Relaxed surfaces of MgTi4N5 (I4/m)

Miller indices refer to the conventional cell with roughly a = 6.7 Å, c = 4.2 Å. A slab's termination, or an adsorbate's site, needn't be the most stable one. Unless it was free, the lattice is the bulk crystal's, which may come from another functional.

A (001) slab (5 Mg, 25 N and 20 Ti atoms), relaxed in r2SCAN:
50
Lattice="6.7035 0 0 0 6.7035 0 0 0 23.1496" pbc="T T F"
Mg 0 0 7.249
N 4.642 0.673 7.326
N 0.673 2.062 7.326
N 3.352 3.352 7.304
N 6.03 4.642 7.326
N 2.062 6.03 7.326
Ti 2.68 1.338 7.477
Ti 5.365 2.68 7.477
Ti 1.338 4.024 7.477
Ti 4.024 5.365 7.477
N 2.692 1.325 9.445
N 5.379 2.692 9.445
N 1.325 4.011 9.445
N 4.011 5.379 9.445
N 0 0 9.453
Ti 4.74 0.662 9.469
Ti 0.662 1.963 9.469
Mg 3.352 3.352 9.489
Ti 6.041 4.74 9.469
Ti 1.963 6.041 9.469
Mg 0 0 11.575
N 4.669 0.661 11.575
Ti 2.628 1.339 11.575
N 0.661 2.034 11.575
Ti 5.365 2.628 11.575
N 3.352 3.352 11.575
Ti 1.339 4.076 11.575
N 6.043 4.669 11.575
Ti 4.076 5.365 11.575
N 2.034 6.043 11.575
N 0 0 13.697
Ti 4.74 0.662 13.681
N 2.692 1.325 13.704
Ti 0.662 1.963 13.681
N 5.379 2.692 13.704
Mg 3.352 3.352 13.661
N 1.325 4.011 13.704
Ti 6.041 4.74 13.681
N 4.011 5.379 13.704
Ti 1.963 6.041 13.681
Ti 2.68 1.338 15.672
Ti 5.365 2.68 15.672
Ti 1.338 4.024 15.672
Ti 4.024 5.365 15.672
N 4.642 0.673 15.823
N 0.673 2.062 15.823
N 3.352 3.352 15.845
N 6.03 4.642 15.823
N 2.062 6.03 15.823
Mg 0 0 15.901
